Relaxed point defects in Mg2NaGaTe4 (Pmn21)

Each is one defect in a periodic cell, named by the atoms that it adds and removes. Nearby atoms may have rearranged, and its site needn't be the most stable one. Unless it was free, the lattice is the bulk crystal's, which may come from another functional.

One Te vacancy (Ga6Mg12Na6Te23, charge +2), relaxed in r2SCAN+rVV10:
47
Lattice="0 7.6862 -7.3977 9.4953 0 -7.3977 -9.4953 -7.6862 -7.3977" pbc="T T T"
Ga -0.047 1.269 -19.45
Te -0.035 -1.254 -19.105
Te 2.612 -2.349 -15.86
Te -0.051 -6.035 -15.794
Te -2.593 -2.351 -15.797
Te -4.721 1.278 -15.65
Te 6.855 5.173 -15.637
Te 4.786 1.276 -15.338
Na 0.015 -0.856 -15.224
Mg -2.478 -4.981 -14.887
Ga -4.718 -1.219 -14.77
Mg 3.328 3.282 -14.067
Te 4.823 -2.182 -12.422
Te 4.557 5.626 -12.403
Te 2.182 -5.227 -12.22
Te -4.642 -1.524 -12.184
Te -2.28 -5.213 -12.067
Te 0.029 -1.168 -12.105
Te 7.317 2.393 -11.948
Te -2.158 2.435 -11.811
Te 2.224 2.434 -11.719
Na -4.793 -6.83 -11.333
Mg -7.026 -2.59 -11.255
Mg 2.254 -2.593 -11.283
Na 4.793 0.773 -11.261
Mg -2.239 -2.519 -11.212
Mg 7.023 5.037 -11.175
Ga 0.019 1.238 -11.056
Na -4.828 1.213 -10.951
Mg 2.234 5.073 -10.835
Te 2.511 -2.5 -8.501
Te -2.487 -2.446 -8.43
Te 0.041 1.526 -8.448
Te 4.737 1.221 -8.185
Te 2.605 5.231 -8.117
Mg -7.077 -5.021 -7.651
Ga 4.656 -1.295 -7.56
Ga -4.672 -1.307 -7.529
Na -0.047 6.447 -7.461
Mg -2.289 2.518 -7.35
Mg 2.401 2.54 -7.37
Na 0.043 -1.231 -7.257
Mg -3.301 -4.517 -6.794
Te 2.18 2.426 -4.574
Te 0.005 -1.204 -4.259
Mg -2.259 -2.62 -3.561
Ga 0 1.344 -3.605

One Te vacancy (Ga6Mg12Na6Te23, charge -2), relaxed in r2SCAN+rVV10:
47
Lattice="0 7.6862 -7.3977 9.4953 0 -7.3977 -9.4953 -7.6862 -7.3977" pbc="T T T"
Te -0.024 -1.331 -19.105
Ga 0.709 1.455 -18.584
Te 0.063 -5.891 -15.819
Te -2.7 -2.469 -15.768
Te -0.074 1.704 -15.815
Te 6.984 5.209 -15.723
Te 4.704 1.232 -15.603
Te -4.935 1.277 -15.356
Na 0.007 -1.193 -15.035
Mg -2.417 -5.076 -14.752
Mg 2.315 2.548 -14.769
Ga -4.8 -1.285 -14.731
Mg -2.461 2.532 -14.701
Te 4.781 -1.511 -12.258
Te 4.717 6.044 -12.247
Te -1.859 -5.178 -12.062
Te -4.77 -1.512 -12.114
Te 7.343 2.397 -12.046
Te 2.06 2.581 -11.985
Te 0.052 -1.217 -11.902
Te -2.362 2.436 -11.894
Mg 2.367 -2.982 -11.697
Na -5.405 1.471 -11.355
Mg -7.178 -2.664 -11.189
Mg -2.305 -2.598 -11.196
Na 4.661 1.267 -11.155
Mg 7.134 5.039 -11.176
Na -4.447 -6.453 -11.059
Ga -0.089 1.304 -11.113
Mg 2.334 5.18 -11.035
Te 2.705 -2.665 -8.668
Te -0.017 1.494 -8.458
Te -6.827 -2.484 -8.416
Te -2.569 -2.538 -8.379
Te 2.529 5.188 -8.248
Te 4.755 1.154 -8.113
Na 0.141 -1.429 -7.541
Ga 4.715 -1.443 -7.503
Ga -4.694 -1.312 -7.485
Mg -2.415 2.537 -7.455
Mg 2.381 2.511 -7.411
Na -0.013 6.642 -7.308
Mg -7.174 -4.789 -6.808
Te 2.293 2.358 -4.619
Te 0.006 -1.178 -4.408
Mg -2.369 -2.558 -3.744
Ga 0.059 1.377 -3.635

One Te vacancy (Ga6Mg12Na6Te23, charge +1, atomic moments summing to 0.6 μB), loosely relaxed in r2SCAN+rVV10:
47
Lattice="0 7.6862 -7.3977 9.4953 0 -7.3977 -9.4953 -7.6862 -7.3977" pbc="T T T"
Te -0.039 -1.192 -18.826
Te -2.628 -2.405 -15.766
Te -0.063 -6.175 -15.687
Te 6.88 5.178 -15.652
Te -4.763 1.265 -15.628
Na 0.015 -0.873 -15.39
Te 4.765 1.278 -15.36
Mg -2.48 -4.997 -14.741
Ga -4.728 -1.229 -14.734
Mg 3.375 3.319 -14.05
Ga -0.094 -6.459 -12.64
Te 4.845 -2.14 -12.409
Te 4.604 5.633 -12.402
Te 0.012 -1.16 -12.16
Te 2.154 -5.218 -12.106
Te -4.702 -1.474 -12.145
Te -2.304 -5.195 -11.963
Te 7.318 2.373 -11.986
Te -2.139 2.478 -11.846
Te 2.24 2.444 -11.722
Na -4.781 -6.802 -11.309
Mg -7.096 -2.597 -11.253
Mg 2.242 -2.594 -11.305
Mg -2.283 -2.519 -11.254
Na 4.806 0.785 -11.274
Mg 7.102 5.01 -11.165
Ga 0.018 1.233 -11.101
Na -4.821 1.289 -10.973
Mg 2.257 5.095 -10.854
Te 2.539 -2.486 -8.506
Te -2.493 -2.43 -8.453
Te 0.04 1.521 -8.485
Te -6.862 -2.418 -8.438
Te 4.767 1.223 -8.21
Te 2.583 5.244 -8.128
Ga 4.676 -1.281 -7.562
Mg -7.107 -5.052 -7.487
Ga -4.677 -1.308 -7.535
Mg -2.299 2.509 -7.382
Mg 2.419 2.54 -7.42
Na 0.041 -1.241 -7.292
Na -0.05 6.316 -7.175
Mg -3.361 -4.479 -6.805
Te 2.205 2.43 -4.631
Te 0.045 -1.191 -4.301
Mg -2.216 -2.578 -3.581
Ga 0.028 1.369 -3.582

One Te vacancy (Ga6Mg12Na6Te23, charge -1, atomic moments summing to 0.4 μB), relaxed in r2SCAN+rVV10:
47
Lattice="0 7.6862 -7.3977 9.4953 0 -7.3977 -9.4953 -7.6862 -7.3977" pbc="T T T"
Te 0.044 -1.153 -19.047
Ga 0.613 1.682 -18.745
Te 0.001 1.805 -15.958
Te 0.014 -5.957 -15.82
Te -2.71 -2.441 -15.768
Te 6.981 5.169 -15.711
Te 4.725 1.172 -15.542
Te -4.919 1.264 -15.305
Na -0.027 -1.086 -15.146
Mg -2.462 -5.066 -14.803
Mg -2.404 2.525 -14.756
Ga -4.833 -1.319 -14.722
Mg 2.357 2.515 -14.746
Te 4.716 6.051 -12.263
Te 4.753 -1.681 -12.222
Te -1.978 -5.165 -12.09
Te -4.796 -1.523 -12.103
Te 0.005 -1.227 -11.975
Te 2.112 2.543 -11.969
Te 7.385 2.495 -12.017
Te -2.249 2.417 -11.948
Mg 2.281 -2.863 -11.48
Na -5.201 1.429 -11.294
Mg -2.347 -2.582 -11.189
Na 4.736 1.188 -11.246
Mg 7.175 5.168 -11.177
Mg -7.191 -2.637 -11.123
Ga -0.026 1.279 -11.102
Na -4.542 -6.477 -11.032
Mg 2.335 5.17 -11.047
Te 2.69 -2.672 -8.596
Te -0.006 1.459 -8.465
Te -2.587 -2.548 -8.376
Te -6.892 -2.52 -8.317
Te 2.51 5.178 -8.256
Te 4.739 1.149 -8.177
Na 0.117 -1.439 -7.504
Ga 4.734 -1.42 -7.512
Ga -4.717 -1.38 -7.442
Mg -2.392 2.506 -7.427
Mg 2.384 2.501 -7.416
Na -0.022 6.588 -7.27
Mg -7.214 -4.941 -6.958
Te 2.274 2.407 -4.61
Te 0.003 -1.165 -4.406
Mg -2.322 -2.6 -3.714
Ga 0.064 1.383 -3.651

One Mg vacancy (Ga6Mg11Na6Te24, charge -2), relaxed in r2SCAN+rVV10:
47
Lattice="0 7.6862 -7.3977 9.4953 0 -7.3977 -9.4953 -7.6862 -7.3977" pbc="T T T"
Te -0.021 -1.127 -19.168
Ga -0.102 1.446 -18.442
Te 0.001 -6.093 -15.919
Te 0.078 1.906 -15.924
Te 2.618 -2.469 -15.708
Te -2.498 -2.422 -15.69
Te 7.033 5.154 -15.714
Te -4.755 1.177 -15.527
Te 4.637 1.22 -15.216
Mg -2.451 -5.13 -14.933
Ga -4.725 -1.357 -14.798
Na 0.145 -0.903 -14.82
Mg -2.364 2.491 -14.774
Te 1.906 2.561 -12.297
Te -4.762 -1.516 -12.165
Te 4.764 6.117 -12.25
Te 2.082 -5.179 -12.09
Te -2.232 -5.145 -12.14
Te 4.769 -1.709 -12.139
Te 7.315 2.52 -11.994
Te -2.261 2.411 -11.945
Te 0.027 -1.192 -11.743
Na 4.519 1.268 -11.538
Na -4.781 -6.442 -11.171
Mg 2.362 5.042 -11.225
Mg -7.164 -2.498 -11.079
Mg -2.347 -2.544 -11.111
Mg 7.133 5.166 -11.108
Mg 2.361 -2.608 -10.994
Ga 0.011 1.397 -11.044
Na -4.899 1.314 -10.833
Te 0 1.479 -8.406
Te 2.664 5.117 -8.401
Te 2.793 -2.859 -8.288
Te -2.604 -2.572 -8.325
Te 4.741 1.139 -8.317
Na 0.188 -1.503 -7.631
Ga 4.76 -1.423 -7.533
Mg 2.425 2.486 -7.464
Mg -7.096 -5.095 -7.439
Ga -4.672 -1.302 -7.36
Mg -2.437 2.471 -7.423
Na 0.111 6.454 -7.423
Te 2.137 2.569 -4.667
Te 0.024 -1.174 -4.5
Mg -2.298 -2.604 -3.711
Ga -0.014 1.35 -3.744

One Mg vacancy (Ga6Mg11Na6Te24, charge -1, atomic moments summing to 0.6 μB), relaxed in r2SCAN+rVV10:
47
Lattice="0 7.6862 -7.3977 9.4953 0 -7.3977 -9.4953 -7.6862 -7.3977" pbc="T T T"
Te -0.019 -1.121 -19.137
Ga -0.114 1.445 -18.458
Te -0.006 -6.113 -15.917
Te 0.01 2.011 -15.939
Te -2.507 -2.435 -15.669
Te 2.545 -2.44 -15.685
Te 7.059 5.158 -15.723
Te -4.79 1.171 -15.537
Te 4.683 1.255 -15.298
Mg -2.457 -5.154 -14.934
Ga -4.744 -1.372 -14.81
Na 0.074 -0.85 -14.81
Mg -2.455 2.522 -14.769
Te 1.94 2.517 -12.38
Te -4.766 -1.524 -12.178
Te 4.779 6.077 -12.222
Te 2.085 -5.198 -12.085
Te -2.242 -5.149 -12.141
Te 4.76 -1.687 -12.122
Te -2.223 2.445 -11.957
Te 7.347 2.517 -11.989
Te 0.04 -1.208 -11.721
Na 4.587 1.281 -11.492
Na -4.782 -6.468 -11.185
Mg 2.368 5.013 -11.231
Mg -7.156 -2.49 -11.075
Mg -2.363 -2.548 -11.122
Ga 0.038 1.384 -11.068
Mg 7.153 5.155 -11.074
Mg 2.366 -2.648 -11.011
Na -4.862 1.299 -10.937
Te 0.021 1.48 -8.436
Te 2.656 5.089 -8.415
Te 2.806 -2.862 -8.262
Te -2.652 -2.502 -8.321
Te 4.729 1.085 -8.302
Na 0.154 -1.488 -7.615
Ga 4.817 -1.453 -7.476
Mg -7.123 -5.094 -7.439
Mg -2.375 2.517 -7.397
Mg 2.438 2.474 -7.444
Na 0.133 6.441 -7.394
Ga -4.775 -1.308 -7.328
Te 2.151 2.576 -4.656
Te 0.047 -1.182 -4.513
Mg -2.273 -2.572 -3.719
Ga 0.019 1.342 -3.738

One Ga vacancy (Ga5Mg12Na6Te24, charge -3), relaxed in r2SCAN+rVV10:
47
Lattice="0 7.6862 -7.3977 9.4953 0 -7.3977 -9.4953 -7.6862 -7.3977" pbc="T T T"
Te -0.008 -1.284 -18.737
Te 0.021 -5.883 -15.971
Te -0.01 1.981 -15.944
Te -2.767 -2.528 -15.768
Te 2.622 -2.439 -15.705
Te 7.122 5.327 -15.621
Te -4.693 1.179 -15.524
Te 4.733 1.246 -15.468
Na -0.088 -0.967 -15.414
Ga -4.846 -1.34 -14.751
Mg -2.464 -5.074 -14.707
Mg -2.316 2.537 -14.697
Mg 2.292 2.525 -14.708
Te 4.8 -1.613 -12.201
Te 4.75 5.976 -12.207
Te -2.054 -5.289 -12.092
Te 1.983 -5.276 -12.134
Te -4.799 -1.564 -12.145
Te 7.343 2.38 -12.116
Te -0.023 -1.194 -12.007
Te -2.22 2.521 -11.878
Te 2.125 2.545 -11.908
Mg 2.328 -2.737 -11.356
Mg -2.371 -2.743 -11.294
Na -4.549 -6.505 -11.195
Na 4.725 1.206 -11.198
Na -4.97 1.327 -11.182
Mg 7.217 4.998 -11.156
Mg -7.207 -2.667 -11.115
Ga -0.041 1.274 -11.111
Mg 2.32 5.186 -11.02
Te 2.782 -2.634 -8.496
Te -0.006 1.406 -8.463
Te -2.641 -2.565 -8.436
Te 4.732 1.172 -8.161
Te 2.383 5.278 -8.219
Na 0.085 -1.578 -7.627
Mg -2.364 2.591 -7.501
Mg 2.365 2.558 -7.46
Ga 4.787 -1.379 -7.435
Ga -4.685 -1.331 -7.441
Mg -6.97 -5.04 -7.329
Na 0.038 6.982 -6.833
Te 2.271 2.379 -4.669
Te 0.021 -1.192 -4.512
Ga 0.048 1.356 -3.735
Mg -2.303 -2.502 -3.637

One Ga vacancy (Ga5Mg12Na6Te24, charge -2, atomic moments summing to 0.5 μB), relaxed in r2SCAN+rVV10:
47
Lattice="0 7.6862 -7.3977 9.4953 0 -7.3977 -9.4953 -7.6862 -7.3977" pbc="T T T"
Te -0.012 -1.271 -18.815
Te 0.014 -6.016 -16.028
Te -0.038 2.067 -15.897
Te -2.725 -2.471 -15.801
Te 2.562 -2.448 -15.725
Te 7.085 5.276 -15.639
Na -0.083 -0.888 -15.503
Te 4.69 1.227 -15.481
Te -4.742 1.207 -15.399
Mg -2.344 -5.027 -14.821
Ga -4.836 -1.363 -14.752
Mg 2.292 2.542 -14.663
Mg -2.336 2.55 -14.598
Te 1.676 -5.184 -12.154
Te -1.7 -5.143 -12.164
Te 4.747 -1.71 -12.229
Te 4.782 6.064 -12.179
Te -4.786 -1.666 -12.147
Te 7.335 2.344 -12.125
Te -0.01 -1.094 -12.04
Te 2.172 2.546 -11.874
Te -2.27 2.486 -11.795
Mg 2.246 -2.63 -11.277
Mg -2.274 -2.599 -11.235
Na -5.127 1.245 -11.193
Mg 7.222 4.978 -11.203
Na -4.326 -6.432 -11.104
Mg -7.247 -2.711 -11.131
Na 4.742 1.105 -11.142
Ga -0.024 1.342 -11.061
Mg 2.355 5.201 -11.042
Te 2.788 -2.605 -8.457
Te -2.677 -2.584 -8.417
Te 0.013 1.4 -8.425
Te 2.422 5.25 -8.242
Te 4.805 1.214 -8.089
Na 0.062 -1.594 -7.617
Ga -4.739 -1.345 -7.461
Mg -2.385 2.548 -7.514
Mg -7.108 -5.047 -7.405
Ga 4.813 -1.353 -7.409
Mg 2.392 2.548 -7.438
Na 0.01 6.782 -6.964
Te 2.321 2.328 -4.645
Te 0.013 -1.244 -4.532
Ga 0.058 1.3 -3.812
Mg -2.326 -2.517 -3.644

One interstitial Te atom (Ga6Mg12Na6Te25, charge -2), relaxed in r2SCAN+rVV10:
49
Lattice="0 7.6862 -7.3977 9.4953 0 -7.3977 -9.4953 -7.6862 -7.3977" pbc="T T T"
Te 0.06 -1.103 -19.446
Ga 0.049 1.412 -18.185
Te 0.064 -6.013 -16.012
Te -2.603 -2.649 -15.859
Te 6.986 5.237 -15.868
Te 0.004 0.373 -15.665
Te -4.522 1.144 -15.542
Te 4.499 1.3 -15.512
Mg -1.944 2.433 -15.022
Mg 1.899 2.455 -15.031
Mg -2.426 -5.241 -14.917
Ga -4.643 -1.393 -14.846
Na -0.007 -2.581 -14.32
Te -2.012 -5.12 -12.185
Te -4.658 -1.698 -12.226
Te -2.197 2.659 -12.185
Te 2.064 2.709 -12.203
Te 4.916 6.297 -12.159
Te 2.181 -5.163 -12.104
Te 4.482 -1.489 -12.121
Te 7.315 2.564 -12.137
Te -0.039 -0.939 -11.801
Na 4.632 1.397 -11.315
Mg 2.421 5.311 -11.293
Na -4.639 -6.191 -11.18
Mg -7.183 -2.486 -11.233
Na -4.713 1.202 -11.212
Ga -0.05 1.6 -11.168
Mg 7.307 5.213 -11.209
Mg -2.199 -2.559 -10.893
Mg 2.124 -2.566 -10.872
Te -0.048 -3.874 -9.275
Te -6.926 -2.671 -8.456
Te -0.066 1.739 -8.544
Te 2.669 5.223 -8.479
Te 4.735 1.216 -8.252
Te -2.873 -2.374 -8.158
Te 2.782 -2.431 -8.142
Na -0.04 -1.185 -7.693
Na 0.072 6.489 -7.658
Mg -6.899 -5.266 -7.463
Mg -2.552 2.601 -7.53
Mg 2.399 2.611 -7.531
Ga 4.906 -1.272 -7.396
Ga -5.012 -1.245 -7.359
Te 2.173 2.548 -4.753
Te -0.028 -1.101 -4.552
Mg -2.491 -2.394 -3.899
Ga -0.003 1.424 -3.84

One interstitial Te atom (Ga6Mg12Na6Te25, charge -1, atomic moments summing to 0.6 μB), loosely relaxed in r2SCAN+rVV10:
49
Lattice="0 7.6862 -7.3977 9.4953 0 -7.3977 -9.4953 -7.6862 -7.3977" pbc="T T T"
Te 0.068 -1.244 -19.699
Ga 0.067 1.191 -18.654
Te 0.034 0.669 -16.039
Te 0.082 -6.005 -15.95
Te 6.952 5.213 -15.901
Te -2.38 -2.46 -15.76
Te 2.346 -2.464 -15.824
Te -4.575 1.16 -15.59
Te 4.549 1.337 -15.495
Mg -2.427 -5.136 -14.983
Mg -2.155 2.527 -14.986
Mg 2.051 2.586 -15.015
Ga -4.589 -1.386 -14.85
Na 0.034 -3.116 -13.919
Te -2.005 -5.092 -12.205
Te -4.642 -1.683 -12.226
Te -2.209 2.606 -12.166
Te 2.057 2.636 -12.192
Te 4.957 6.24 -12.168
Te 2.162 -5.087 -12.14
Te 4.444 -1.525 -12.114
Te 7.325 2.542 -12.068
Te -0.066 -0.983 -11.788
Na 4.638 1.35 -11.282
Mg 2.464 5.254 -11.331
Na -4.614 -6.262 -11.246
Mg -7.156 -2.489 -11.245
Na -4.75 1.205 -11.189
Mg 7.332 5.189 -11.157
Ga -0.06 1.564 -11.128
Mg -2.229 -2.561 -10.854
Mg 2.096 -2.538 -10.796
Te -0.109 -3.866 -9.045
Te -0.055 1.728 -8.508
Te 2.801 5.155 -8.521
Te -3.013 -2.371 -8.161
Te 4.763 1.253 -8.224
Te 2.751 -2.318 -8.088
Na 0.133 6.418 -7.981
Mg -6.882 -5.125 -7.544
Na -0.146 -1.159 -7.524
Mg -2.514 2.627 -7.467
Mg 2.411 2.595 -7.49
Ga 4.951 -1.241 -7.395
Ga -5.123 -1.192 -7.34
Te 2.194 2.534 -4.711
Te -0.009 -1.123 -4.429
Mg -2.513 -2.426 -3.926
Ga 0.018 1.428 -3.78

One interstitial Te atom (Ga6Mg12Na6Te25, charge -3, atomic moments summing to 0.6 μB), loosely relaxed in r2SCAN+rVV10:
49
Lattice="0 7.6862 -7.3977 9.4953 0 -7.3977 -9.4953 -7.6862 -7.3977" pbc="T T T"
Te 0.058 -1.263 -19.458
Ga 0.063 1.294 -18.11
Te 0.072 -5.964 -16.048
Te -2.549 -2.59 -15.874
Te 7.014 5.288 -15.888
Te -4.502 1.167 -15.627
Te 4.502 1.318 -15.5
Te -0.017 0.358 -15.289
Mg -2.466 -5.187 -14.979
Mg -1.949 2.376 -14.95
Mg 1.87 2.405 -14.959
Ga -4.613 -1.355 -14.877
Na -0.001 -2.63 -14.07
Te -2.023 -5.061 -12.307
Te 2.184 -5.099 -12.262
Te -4.656 -1.593 -12.242
Te 7.302 2.492 -12.159
Te 2.043 2.74 -12.156
Te 4.926 6.258 -12.19
Te 4.476 -1.474 -12.137
Te -2.247 2.67 -12.139
Te -0.044 -0.958 -11.481
Na 4.6 1.393 -11.351
Na -4.54 -6.226 -11.268
Mg -7.141 -2.54 -11.294
Mg 2.422 5.339 -11.288
Na -4.815 1.297 -11.21
Mg 7.299 5.126 -11.236
Ga -0.081 1.625 -11.141
Mg 2.171 -2.652 -10.877
Mg -2.27 -2.628 -10.898
Te -0.065 -3.991 -9.246
Te -6.984 -2.583 -8.506
Te -0.072 1.82 -8.503
Te 2.689 5.25 -8.48
Te 4.71 1.214 -8.298
Te -2.882 -2.408 -8.156
Te 2.778 -2.479 -8.146
Na -0.045 -1.176 -7.851
Mg -6.832 -5.167 -7.551
Na 0.112 6.569 -7.633
Mg -2.564 2.649 -7.545
Mg 2.409 2.637 -7.535
Ga 4.897 -1.279 -7.43
Ga -5.017 -1.246 -7.391
Te 2.236 2.481 -4.764
Te -0.014 -1.106 -4.619
Mg -2.49 -2.365 -3.924
Ga 0.018 1.408 -3.854

One interstitial Na atom (Ga6Mg12Na7Te24, charge +1), relaxed in r2SCAN+rVV10:
49
Lattice="0 7.6862 -7.3977 9.4953 0 -7.3977 -9.4953 -7.6862 -7.3977" pbc="T T T"
Te 0.028 -1.128 -19.132
Ga 0.034 1.424 -18.565
Te 0.028 2.072 -16.028
Te 0.052 -6.141 -15.853
Te -2.46 -2.552 -15.655
Te 2.509 -2.523 -15.662
Te 6.956 5.151 -15.702
Te -4.603 1.059 -15.638
Te 4.752 1.152 -15.471
Na 0.006 -0.73 -15.148
Mg -2.484 -5.281 -14.952
Ga -4.671 -1.435 -14.763
Mg -2.426 2.561 -14.776
Mg 2.476 2.561 -14.747
Na 0.052 -3.581 -13.78
Te -4.724 -1.573 -12.153
Te 4.793 6.058 -12.169
Te -2.122 -5.123 -12.138
Te 2.199 -5.132 -12.141
Te 4.765 -1.662 -12.148
Te -2.141 2.522 -12.011
Te 2.173 2.528 -11.987
Te 7.367 2.53 -11.976
Te 0.023 -1.143 -11.864
Na -4.722 -6.44 -11.304
Na 4.771 1.196 -11.22
Mg -7.125 -2.516 -11.072
Mg -2.331 -2.507 -11.076
Na -4.742 1.264 -11.116
Ga 0.012 1.407 -11.077
Mg 2.377 5.166 -11.096
Mg 7.184 5.154 -11.066
Mg 2.361 -2.524 -11.042
Te -0.01 1.539 -8.464
Te -2.684 -2.531 -8.321
Te 2.632 -2.526 -8.279
Te 2.683 5.119 -8.315
Te 4.687 1.104 -8.161
Mg -6.898 -5.265 -7.562
Na -0.03 -1.32 -7.458
Ga 4.797 -1.411 -7.386
Mg -2.39 2.525 -7.371
Mg 2.384 2.507 -7.392
Na 0.08 6.376 -7.402
Ga -4.795 -1.374 -7.346
Te 2.161 2.559 -4.604
Te 0.039 -1.157 -4.404
Mg -2.293 -2.532 -3.687
Ga 0.026 1.37 -3.691

One interstitial Mg atom (Ga6Mg13Na6Te24, charge +2), relaxed in r2SCAN+rVV10:
49
Lattice="0 7.6862 -7.3977 9.4953 0 -7.3977 -9.4953 -7.6862 -7.3977" pbc="T T T"
Te -0.001 -1.129 -19.212
Ga -0.006 1.385 -18.573
Te -0.008 2.146 -16.08
Te 0.041 -6.089 -15.818
Te -4.577 0.975 -15.721
Te 6.94 5.094 -15.681
Te -2.37 -2.586 -15.603
Te 2.376 -2.574 -15.626
Te 4.695 1.107 -15.49
Na -0.002 -0.617 -15.104
Mg -2.552 -5.339 -15.028
Mg -2.473 2.522 -14.782
Ga -4.65 -1.479 -14.721
Mg 2.453 2.547 -14.742
Mg 0.013 -3.617 -13.829
Te 2.059 -5.039 -12.252
Te -2.057 -5.023 -12.245
Te 4.717 -1.706 -12.122
Te -4.771 -1.479 -12.114
Te 4.802 6.061 -12.128
Te -2.159 2.513 -12.027
Te 2.152 2.488 -11.984
Te 7.347 2.502 -11.976
Te -0.024 -1.23 -11.911
Na -4.678 -6.401 -11.424
Na 4.75 1.158 -11.21
Mg -7.176 -2.512 -11.082
Na -4.82 1.403 -11.14
Ga -0.018 1.386 -11.102
Mg 2.397 5.129 -11.079
Mg 7.194 5.126 -11.063
Mg -2.41 -2.465 -11.033
Mg 2.323 -2.499 -10.966
Te -0.048 1.401 -8.487
Te -2.804 -2.575 -8.302
Te 2.741 5.039 -8.305
Te 2.593 -2.53 -8.218
Te 4.638 1.038 -8.156
Mg -6.846 -5.331 -7.632
Na 0.108 6.347 -7.516
Mg 2.324 2.434 -7.399
Mg -2.412 2.454 -7.39
Ga 4.796 -1.464 -7.348
Ga -4.897 -1.396 -7.309
Na -0.124 -1.432 -7.331
Te 2.152 2.562 -4.603
Te 0.038 -1.167 -4.281
Mg -2.322 -2.546 -3.661
Ga 0.019 1.388 -3.686

One interstitial Mg atom (Ga6Mg13Na6Te24, charge +1, atomic moments summing to 0.5 μB), relaxed in r2SCAN+rVV10:
49
Lattice="0 7.6862 -7.3977 9.4953 0 -7.3977 -9.4953 -7.6862 -7.3977" pbc="T T T"
Te 0.004 -1.147 -19.185
Ga 0.006 1.393 -18.582
Te -0.002 2.117 -16.071
Te 0.04 -6.097 -15.812
Te -4.587 1.007 -15.715
Te 6.94 5.103 -15.689
Te -2.41 -2.55 -15.593
Te 2.402 -2.534 -15.616
Te 4.723 1.147 -15.45
Na -0.017 -0.653 -15.091
Mg -2.556 -5.3 -15.041
Mg -2.465 2.546 -14.772
Ga -4.694 -1.459 -14.744
Mg 2.451 2.566 -14.735
Mg 0.023 -3.663 -13.775
Te -2.112 -5.105 -12.244
Te 2.135 -5.099 -12.237
Te 4.799 6.037 -12.156
Te 4.745 -1.661 -12.14
Te -4.779 -1.5 -12.13
Te -0.016 -1.291 -12.022
Te -2.19 2.517 -12.034
Te 2.153 2.525 -12.002
Te 7.334 2.52 -11.915
Na -4.703 -6.45 -11.395
Na 4.714 1.191 -11.21
Mg -7.168 -2.51 -11.054
Mg -2.39 -2.507 -11.118
Mg 2.333 -2.515 -11.055
Ga -0.021 1.34 -11.065
Na -4.789 1.357 -11.091
Mg 2.387 5.127 -11.098
Mg 7.188 5.15 -11.031
Te -2.767 -2.563 -8.364
Te -0.06 1.43 -8.39
Te 2.608 -2.531 -8.289
Te 2.695 5.046 -8.317
Te 4.628 1.061 -8.151
Mg -6.849 -5.284 -7.631
Na 0.083 6.354 -7.473
Ga 4.789 -1.452 -7.375
Na -0.095 -1.435 -7.368
Mg 2.308 2.447 -7.365
Ga -4.846 -1.382 -7.338
Mg -2.396 2.483 -7.321
Te 2.162 2.562 -4.571
Te 0.029 -1.17 -4.311
Mg -2.324 -2.569 -3.677
Ga 0.017 1.38 -3.68

One interstitial Ga atom (Ga7Mg12Na6Te24, charge +3), relaxed in r2SCAN+rVV10:
49
Lattice="0 7.6862 -7.3977 9.4953 0 -7.3977 -9.4953 -7.6862 -7.3977" pbc="T T T"
Te -0.043 -1.326 -19.361
Ga -0.039 1.108 -18.573
Te 0.093 1.538 -16.015
Te -0.069 -6.011 -15.921
Te -2.571 -2.366 -15.76
Te 6.8 5.173 -15.669
Te -4.673 1.428 -15.273
Mg -2.511 -5.069 -14.981
Te 4.732 1.162 -14.966
Mg -2.126 2.751 -14.993
Na 0.045 -1.221 -14.85
Mg 2.34 2.605 -14.787
Ga -4.709 -1.352 -14.75
Ga -4.707 2.748 -12.919
Te 4.751 -2.261 -12.442
Te -1.943 -5.143 -12.193
Te -4.698 -1.611 -12.171
Te 4.69 6.214 -12.16
Te 2.226 -5.224 -12.117
Te -2.163 2.5 -12.088
Te 1.929 2.643 -12.038
Te 7.276 2.484 -11.922
Te 0.061 -1.205 -11.843
Na 4.567 1.153 -11.468
Mg -7.162 -2.637 -11.325
Na -4.602 -6.282 -11.23
Mg -2.272 -2.578 -11.19
Mg 7.046 5.14 -11.152
Mg 2.323 5.25 -11.051
Mg 2.28 -2.611 -10.987
Ga 0.054 1.23 -10.973
Na -4.791 0.852 -10.488
Te -6.907 -2.4 -8.544
Te -0.02 1.811 -8.472
Te -2.438 -2.328 -8.431
Te 2.538 -2.474 -8.271
Te 4.714 1.171 -8.337
Te 2.602 5.322 -8.271
Mg -7.246 -4.968 -7.629
Ga -4.717 -1.448 -7.59
Na -0.086 6.515 -7.607
Mg 2.492 2.625 -7.475
Ga 4.691 -1.281 -7.374
Na 0.083 -0.974 -7.363
Mg -2.388 2.618 -7.269
Te 2.186 2.416 -4.7
Te -0.04 -1.144 -4.368
Ga -0.011 1.399 -3.715
Mg -2.267 -2.541 -3.58
